Relaxed structures: P-6m2 MoP(10-10) on Cmcm CrB(010)

4 cells of MoP(10-10) on 5 of CrB(010), with [0001] along [10-2]; the film is strained by +2.0% and +0.5% in the plane and −0.9% along its normal. The learned potential PET-MAD placed the film on the substrate, for up to three pairs of terminations. DFT then relaxed up to 6 Å on each side of the interface, with the rest of the substrate held and the rest of the film rigid, and the same atoms of each slab alone.

The interface (30 B, 30 Cr, 20 Mo and 20 P atoms), relaxed in r2SCAN+rVV10:
100
Lattice="-5.7972 2.9047 0 -2.8986 -5.8094 0 0 0 38.4" pbc="T T F"
Cr -6.523 -2.906 7.463
Cr -3.624 -2.906 7.463
Cr -6.523 -0.002 7.463
Cr -3.624 -0.002 7.463
Cr -0.726 -0.002 7.463
B -5.072 -4.359 7.893
B -7.971 -1.455 7.893
B -5.072 -1.455 7.893
B -2.173 -1.455 7.893
B -5.072 1.45 7.893
B -3.623 -4.357 8.979
B -6.522 -1.452 8.979
B -3.623 -1.453 8.979
B -0.725 -1.452 8.979
B -3.623 1.452 8.979
Cr -7.97 -2.903 9.625
Cr -5.072 -2.903 9.625
Cr -2.173 -2.903 9.625
Cr -5.071 0.002 9.625
Cr -2.173 0.002 9.625
Cr -3.622 -4.356 11.228
Cr -6.521 -1.452 11.228
Cr -3.622 -1.452 11.228
Cr -6.521 1.453 11.228
Cr -3.622 1.453 11.228
B -7.971 -2.905 11.851
B -5.073 -2.905 11.851
B -2.174 -2.905 11.851
B -5.073 0 11.851
B -2.174 0 11.851
B -6.522 -2.905 12.868
B -3.623 -2.905 12.868
B -6.522 0 12.868
B -3.623 0 12.868
B -0.725 0 12.868
Cr -5.072 -4.357 13.494
Cr -7.969 -1.45 13.498
Cr -5.074 -1.453 13.496
Cr -2.172 -1.452 13.497
Cr -5.074 1.451 13.497
Cr -6.524 -2.907 15.117
Cr -3.613 -2.906 15.11
Cr -6.522 0 15.114
Cr -3.631 0 15.11
Cr -0.722 0.002 15.118
B -5.073 -4.358 15.747
B -7.97 -1.457 15.777
B -5.071 -1.468 15.755
B -2.175 -1.437 15.754
B -5.073 1.457 15.775
B -3.615 -4.373 16.748
B -3.623 -1.454 16.742
B -3.633 1.47 16.748
B -6.525 -1.473 16.752
B -0.72 -1.431 16.751
Cr -7.973 -2.903 17.428
Cr -5.039 -2.934 17.367
Cr -2.14 -2.874 17.364
Cr -5.102 -0.028 17.358
Cr -2.21 0.027 17.375
P -2.882 -3.771 19.216
P -5.888 -2.177 19.239
P -1.306 -0.757 19.217
P -4.308 0.823 19.213
Mo -3.595 -1.47 20.109
Mo -5.049 -4.373 20.157
Mo -6.497 -0.012 20.157
Mo -7.949 -2.924 20.283
P -2.179 -2.188 21.957
P -5.019 -0.748 21.958
P -3.623 -5.094 22.058
P -6.473 -3.654 22.058
Mo -4.314 -2.903 22.918
Mo -7.213 -1.449 22.917
Mo -2.882 -0.034 22.918
Mo -5.782 1.416 22.917
P -2.874 -3.647 24.77
P -5.772 -2.195 24.77
P -1.424 -0.742 24.77
P -4.323 0.71 24.77
Mo -5.049 -4.373 25.686
Mo -7.947 -2.921 25.686
Mo -3.599 -1.468 25.686
Mo -6.498 -0.016 25.686
P -3.602 -5.099 27.545
P -6.501 -3.647 27.545
P -2.153 -2.195 27.545
P -5.051 -0.742 27.545
Mo -4.326 -2.923 28.451
Mo -7.225 -1.47 28.451
Mo -2.877 -0.018 28.451
Mo -5.776 1.434 28.451
P -2.876 -3.649 30.356
P -5.774 -2.196 30.356
P -1.426 -0.744 30.356
P -4.325 0.708 30.356
Mo -5.049 -4.375 31.019
Mo -7.948 -2.922 31.019
Mo -3.6 -1.47 31.019
Mo -6.499 -0.018 31.019

The strained slab of P-6m2 MoP(10-10) alone (20 Mo and 20 P atoms), relaxed in r2SCAN+rVV10:
40
Lattice="-5.7972 2.9047 0 -2.8986 -5.8094 0 0 0 25.6" pbc="T T F"
P -2.876 -3.644 6.913
P -5.774 -2.192 6.91
P -1.426 -0.74 6.912
P -4.324 0.713 6.91
Mo -5.048 -4.37 7.942
Mo -7.947 -2.918 7.942
Mo -3.599 -1.467 7.942
Mo -6.499 -0.014 7.942
P -3.6 -5.097 9.739
P -6.498 -3.644 9.738
P -2.151 -2.192 9.739
P -5.049 -0.74 9.738
Mo -4.324 -2.918 10.652
Mo -7.223 -1.466 10.651
Mo -2.875 -0.014 10.651
Mo -5.774 1.439 10.651
P -2.875 -3.644 12.501
P -5.773 -2.192 12.501
P -1.425 -0.74 12.501
P -4.324 0.713 12.501
Mo -5.05 -4.37 13.417
Mo -7.948 -2.918 13.417
Mo -3.6 -1.466 13.417
Mo -6.499 -0.013 13.417
P -3.603 -5.097 15.276
P -6.502 -3.645 15.276
P -2.154 -2.192 15.276
P -5.052 -0.74 15.276
Mo -4.327 -2.92 16.182
Mo -7.226 -1.468 16.182
Mo -2.878 -0.015 16.182
Mo -5.777 1.437 16.182
P -2.877 -3.646 18.087
P -5.775 -2.194 18.087
P -1.427 -0.741 18.087
P -4.326 0.711 18.087
Mo -5.05 -4.372 18.751
Mo -7.949 -2.92 18.751
Mo -3.601 -1.467 18.751
Mo -6.5 -0.015 18.751

The interface (30 B, 30 Cr, 20 Mo and 20 P atoms), relaxed in r2SCAN+rVV10:
100
Lattice="-5.7972 2.9047 0 -2.8986 -5.8094 0 0 0 38.4" pbc="T T F"
B -6.52 -2.905 7.383
B -3.621 -2.905 7.383
B -6.52 0 7.383
B -3.621 0 7.383
B -0.722 0 7.383
Cr -5.07 -4.357 7.734
Cr -7.969 -1.453 7.734
Cr -5.07 -1.452 7.734
Cr -2.172 -1.452 7.734
Cr -5.07 1.452 7.734
Cr -6.522 -2.906 9.46
Cr -3.623 -2.906 9.46
Cr -6.522 -0.002 9.46
Cr -3.623 -0.002 9.46
Cr -0.725 -0.002 9.46
B -5.073 -4.358 10.011
B -2.174 -4.358 10.011
B -5.073 -1.454 10.011
B -2.174 -1.454 10.011
B -5.073 1.451 10.011
B -3.624 -4.357 11.069
B -6.522 -1.453 11.069
B -3.624 -1.453 11.069
B -0.725 -1.453 11.069
B -3.624 1.452 11.069
Cr -7.971 -2.905 11.686
Cr -5.073 -2.905 11.686
Cr -2.174 -2.905 11.686
Cr -5.073 0 11.686
Cr -2.174 0 11.686
Cr -3.622 -4.358 13.311
Cr -6.521 -1.453 13.31
Cr -3.623 -1.453 13.311
Cr -0.725 -1.452 13.309
Cr -3.625 1.453 13.311
B -7.971 -2.905 13.938
B -5.071 -2.904 13.944
B -2.179 -2.907 13.938
B -5.068 0.001 13.938
B -2.175 -0.001 13.944
B -6.522 0 14.931
B -6.52 -2.902 14.96
B -3.621 -2.908 14.964
B -3.626 0.003 14.964
B -0.727 -0.003 14.96
Cr -5.072 -4.357 15.555
Cr -7.969 -1.461 15.569
Cr -2.181 -1.455 15.57
Cr -5.066 -1.45 15.571
Cr -5.075 1.46 15.568
Cr -6.543 -2.86 17.239
Cr -6.521 0 17.169
Cr -0.702 -0.045 17.239
Cr -3.575 -2.882 17.255
Cr -3.671 -0.022 17.255
B -5.072 -4.357 17.598
B -2.192 -4.298 17.765
B -5.141 -1.47 17.774
B -2.105 -1.435 17.772
B -5.054 1.393 17.765
P -7.97 -2.904 19.187
P -3.622 -1.452 19.188
P -5.07 -4.357 19.44
P -6.519 0 19.396
Mo -2.915 -3.59 20.274
Mo -5.83 -2.189 20.253
Mo -1.412 -0.715 20.253
Mo -4.327 0.686 20.274
P -4.353 -2.891 22.092
P -7.243 -1.462 22.087
P -2.889 -0.012 22.092
P -5.796 1.463 22.087
Mo -3.618 -5.077 22.995
Mo -6.522 -3.636 22.995
Mo -2.174 -2.183 22.992
Mo -5.068 -0.721 22.992
P -5.07 -4.356 24.848
P -7.968 -2.904 24.848
P -3.62 -1.451 24.848
P -6.519 0.001 24.848
Mo -2.897 -3.63 25.765
Mo -5.795 -2.178 25.765
Mo -1.447 -0.725 25.765
Mo -4.346 0.727 25.765
P -4.349 -2.904 27.624
P -7.247 -1.452 27.624
P -2.899 0.001 27.624
P -5.798 1.453 27.624
Mo -3.624 -5.084 28.53
Mo -6.522 -3.632 28.53
Mo -2.174 -2.18 28.53
Mo -5.073 -0.727 28.53
P -5.072 -4.358 30.435
P -7.97 -2.906 30.435
P -3.622 -1.453 30.435
P -6.521 -0.001 30.435
Mo -2.897 -3.632 31.098
Mo -5.796 -2.179 31.098
Mo -1.448 -0.727 31.098
Mo -4.347 0.725 31.098
